Relaxed structures: InAs0.6875Sb0.3125/In0.125Al0.875Sb on Al0.25Ga0.75Sb(001)

Each layer is strained to the substrate's lattice, and an alloy is one quasirandom cell.

Bulk InAs0.6875Sb0.3125, strained in its (001) plane (11 As, 16 In and 5 Sb atoms), relaxed in r2SCAN+rVV10:
32
Lattice="8.6592 0 0 0 8.6592 0 0 0 12.6688" pbc="T T T"
In 0.105 0.089 0.801
In 0.004 4.247 0.875
In 4.215 8.655 0.902
In 4.334 4.325 0.97
Sb 6.515 0.009 2.445
As 2.132 0.012 2.465
As 2.145 4.315 2.457
As 6.52 4.313 2.463
In 2.162 2.156 3.985
In 2.149 6.501 3.969
In 6.494 2.244 4.087
In 6.506 6.409 4.068
As 0.032 2.159 5.542
As 4.295 2.16 5.539
As 0.031 6.5 5.545
As 4.296 6.499 5.542
In 0.095 4.329 7.019
In 4.231 4.316 7.038
In 0.004 0.002 7.08
In 4.325 0.015 7.097
As 2.152 0.022 8.626
As 6.508 0.033 8.623
As 2.15 4.304 8.626
Sb 6.505 4.311 8.639
In 2.162 6.482 10.093
In 2.088 2.174 10.191
In 6.493 6.599 10.205
In 6.589 2.075 10.303
As 0.045 2.176 11.876
Sb 4.302 2.171 11.882
Sb 0.036 6.487 11.871
Sb 4.29 6.481 11.876

A superlattice of the two layers (20 Al, 18 As, 28 In and 30 Sb atoms), relaxed in r2SCAN:
96
Lattice="8.6592 0 0 0 8.6592 0 0 0 37.8621" pbc="T T T"
In 0.101 8.637 0.78
In 4.222 8.628 0.796
In 0.015 4.353 0.904
In 4.321 4.357 0.947
As 6.505 4.339 2.448
As 2.159 8.634 2.411
Sb 6.495 8.649 2.396
As 2.158 4.353 2.465
In 2.163 2.145 3.934
In 6.495 2.237 4.038
In 2.169 6.513 3.987
In 6.489 6.419 4.067
As 0.033 2.154 5.503
As 4.295 2.156 5.505
As 0.027 6.506 5.532
As 4.302 6.504 5.564
In 0.089 4.323 6.999
In 4.234 4.305 7.031
In 0.004 0.008 7.065
In 4.326 0.028 7.095
As 2.148 0.025 8.619
As 6.513 0.04 8.617
As 2.144 4.3 8.616
Sb 6.508 4.308 8.641
In 2.159 6.482 10.087
In 2.086 2.172 10.19
In 6.494 6.608 10.205
In 6.594 2.07 10.308
As 0.048 2.168 11.885
Sb 4.301 2.154 11.881
Sb 0.038 6.495 11.882
Sb 4.287 6.495 11.877
In 0.113 0.093 13.502
In 0 4.242 13.546
In 4.34 4.32 13.616
In 4.203 8.657 13.604
Sb 6.515 0.015 15.149
As 2.161 4.302 15.1
As 6.505 4.304 15.122
As 2.129 0.026 15.197
In 2.158 6.458 16.635
In 2.182 2.2 16.705
In 6.496 6.387 16.739
In 6.474 2.262 16.784
As 0.021 2.285 18.241
As 0.037 6.372 18.203
As 4.289 6.471 18.242
As 4.305 2.187 18.32
Al 0.04 4.343 19.615
Al 4.29 4.352 19.609
In 0.021 8.646 19.6
Al 4.304 8.636 19.565
Sb 6.493 4.418 21.099
Sb 2.167 4.334 21.222
Sb 6.396 8.571 21.173
Sb 2.261 8.657 21.263
Al 2.182 2.176 22.788
In 6.479 2.186 22.768
Al 2.179 6.485 22.794
Al 6.479 6.474 22.776
Sb 8.654 6.496 24.336
Sb 0.078 2.163 24.405
Sb 4.251 2.169 24.434
Sb 4.334 6.485 24.36
Al 0.01 4.344 25.926
Al 4.321 4.344 25.934
Al 0.009 8.644 25.93
Al 4.321 8.641 25.938
Sb 6.496 0 27.486
Sb 2.174 4.34 27.486
Sb 6.487 4.33 27.47
Sb 2.163 8.65 27.502
Al 2.18 2.175 29.042
Al 6.479 2.173 29.04
Al 2.179 6.486 29.041
Al 6.478 6.487 29.037
Sb 0.006 6.418 30.544
Sb -0.001 2.241 30.562
Sb 4.331 2.159 30.635
Sb 4.321 6.501 30.614
Al 0.01 4.34 32.18
Al 4.323 4.342 32.175
In 0.023 8.65 32.209
Al 4.311 8.648 32.2
Sb 2.169 4.333 33.747
Sb 6.494 4.413 33.71
Sb 6.408 8.573 33.806
Sb 2.256 0.001 33.887
Al 2.188 2.216 35.37
In 6.468 2.189 35.401
Al 2.181 6.447 35.374
Al 6.479 6.466 35.399
Sb 4.318 6.437 36.942
Sb 0.013 6.458 36.907
Sb 0.099 2.203 36.983
Sb 4.225 2.215 37.038
